Relaxed surfaces of Y2Au2Zn15 (R-3m)

Miller indices refer to the conventional cell with roughly a = 8.9 Å, c = 13.2 Å. A slab's termination, or an adsorbate's site, needn't be the most stable one. Unless it was free, the lattice is the bulk crystal's, which may come from another functional.

A (10-11) slab (4 Au, 4 Y and 30 Zn atoms), relaxed in RPBE with the first 19 atoms held:
38
Lattice="6.92 0 0 -0.8789 6.864 0 0 0 27.9386" pbc="T T F"
Au 5.073 1.626 10.819
Zn 0.852 5.341 11.179
Zn 0.911 1.003 12.079
Zn 5.162 5.833 12.079
Y 3.094 3.367 12.374
Zn -0.362 3.47 12.466
Zn 2.553 6.783 12.466
Zn 5.602 1.16 13.468
Zn 0.852 2.402 14.47
Zn 3.767 5.714 14.47
Y 0.31 5.818 14.562
Zn 3.372 1.318 14.857
Zn 5.162 3.352 14.857
Zn 2.553 3.844 15.758
Au 6.13 0.695 16.118
Zn 1.702 1.547 16.878
Zn 0.032 3.581 16.878
Zn 4.723 4.979 16.878
Zn 2.493 6.377 16.878
Zn 1.583 1.709 7.627
Zn 4.547 5.076 7.627
Zn 4.232 0.529 7.891
Zn 6.053 2.599 7.891
Y 1.212 5.024 8.011
Zn 3.483 3.025 8.859
Au 6.904 0.014 9.005
Zn 2.548 0.752 10.025
Zn 5.619 4.242 10.025
Zn 0.893 2.802 10.121
Zn 3.375 5.622 10.121
Au 4.224 2.373 17.393
Zn 0.004 6.087 18.073
Y 2.3 4.066 18.989
Zn 0.083 1.744 19.091
Zn 4.322 6.56 19.091
Zn 2.626 0.648 19.385
Zn 5.732 4.177 19.385
Zn 4.573 2.066 20.12

A (10-11) slab (4 Au, 4 Y and 30 Zn atoms), relaxed in RPBE with the first 26 atoms held:
38
Lattice="6.92 0 0 -0.8789 6.864 0 0 0 27.9386" pbc="T T F"
Zn 4.573 2.066 6.569
Zn 2.626 0.648 7.304
Zn 5.732 4.177 7.304
Zn 0.083 1.744 7.597
Zn 4.322 6.56 7.597
Y 2.3 4.066 7.7
Zn 0.004 6.087 8.616
Au 4.224 2.373 9.295
Zn 1.702 1.547 9.81
Zn 0.032 3.581 9.81
Zn 4.723 4.979 9.81
Zn 2.493 6.377 9.81
Au 6.13 0.695 10.571
Zn 2.553 3.844 10.931
Zn 3.372 1.318 11.831
Zn 5.162 3.352 11.831
Y 0.31 5.818 12.126
Zn 0.852 2.402 12.218
Zn 3.767 5.714 12.218
Zn 5.602 1.16 13.22
Zn -0.362 3.47 14.222
Zn 2.553 6.783 14.222
Y 3.094 3.367 14.314
Zn 0.911 1.003 14.609
Zn 5.162 5.833 14.609
Zn 0.852 5.341 15.51
Au 5.089 1.611 15.936
Zn 0.893 2.801 16.57
Zn 3.376 5.623 16.57
Zn 2.545 0.75 16.666
Zn 5.62 4.245 16.666
Au 6.913 0.006 17.717
Zn 3.482 3.026 17.835
Y 1.217 5.02 18.687
Zn 4.23 0.524 18.807
Zn 6.059 2.602 18.807
Zn 1.589 1.709 19.072
Zn 4.548 5.07 19.072

A (10-11) slab with O added as an adsorbate (4 Au, 1 O, 4 Y and 30 Zn atoms), relaxed in RPBE with the first 26 atoms held:
39
Lattice="6.92 0 0 -0.8789 6.864 0 0 0 27.9386" pbc="T T F"
Zn 4.573 2.066 6.569
Zn 2.626 0.648 7.304
Zn 5.732 4.177 7.304
Zn 0.083 1.744 7.597
Zn 4.322 6.56 7.597
Y 2.3 4.066 7.7
Zn 0.004 6.087 8.616
Au 4.224 2.373 9.295
Zn 1.702 1.547 9.81
Zn 0.032 3.581 9.81
Zn 4.723 4.979 9.81
Zn 2.493 6.377 9.81
Au 6.13 0.695 10.571
Zn 2.553 3.844 10.931
Zn 3.372 1.318 11.831
Zn 5.162 3.352 11.831
Y 0.31 5.818 12.126
Zn 0.852 2.402 12.218
Zn 3.767 5.714 12.218
Zn 5.602 1.16 13.22
Zn -0.362 3.47 14.222
Zn 2.553 6.783 14.222
Y 3.094 3.367 14.314
Zn 0.911 1.003 14.609
Zn 5.162 5.833 14.609
Zn 0.852 5.341 15.51
Au 5.092 1.596 15.916
Zn 3.401 5.66 16.54
Zn 0.822 2.794 16.57
Zn 2.494 0.715 16.7
Zn 5.608 4.275 16.697
Zn 3.477 2.988 17.698
Au 5.96 6.861 17.838
Y 1.317 5.055 18.839
Zn 4.277 0.67 18.89
Zn 6.036 2.62 18.914
Zn 1.547 1.797 19.018
Zn 4.744 4.921 19.26
O 3.017 5.777 19.833

A (10-11) slab with O added as an adsorbate (4 Au, 1 O, 4 Y and 30 Zn atoms), relaxed in RPBE with the first 26 atoms held:
39
Lattice="6.92 0 0 -0.8789 6.864 0 0 0 27.9386" pbc="T T F"
Zn 4.573 2.066 6.569
Zn 2.626 0.648 7.304
Zn 5.732 4.177 7.304
Zn 0.083 1.744 7.597
Zn 4.322 6.56 7.597
Y 2.3 4.066 7.7
Zn 0.004 6.087 8.616
Au 4.224 2.373 9.295
Zn 1.702 1.547 9.81
Zn 0.032 3.581 9.81
Zn 4.723 4.979 9.81
Zn 2.493 6.377 9.81
Au 6.13 0.695 10.571
Zn 2.553 3.844 10.931
Zn 3.372 1.318 11.831
Zn 5.162 3.352 11.831
Y 0.31 5.818 12.126
Zn 0.852 2.402 12.218
Zn 3.767 5.714 12.218
Zn 5.602 1.16 13.22
Zn -0.362 3.47 14.222
Zn 2.553 6.783 14.222
Y 3.094 3.367 14.314
Zn 0.911 1.003 14.609
Zn 5.162 5.833 14.609
Zn 0.852 5.341 15.51
Au 5.059 1.659 15.874
Zn 2.63 0.866 16.647
Zn 0.862 2.781 16.675
Zn 5.567 4.164 16.653
Zn 3.345 5.68 16.657
Au -0.796 6.836 17.223
Zn 3.388 3.118 17.948
Y 1.129 5.231 18.894
Zn 5.852 2.725 19.033
Zn 4.735 5.265 18.982
Zn 4.224 0.712 19.18
Zn 1.251 1.622 19.226
O 2.39 0.134 19.925
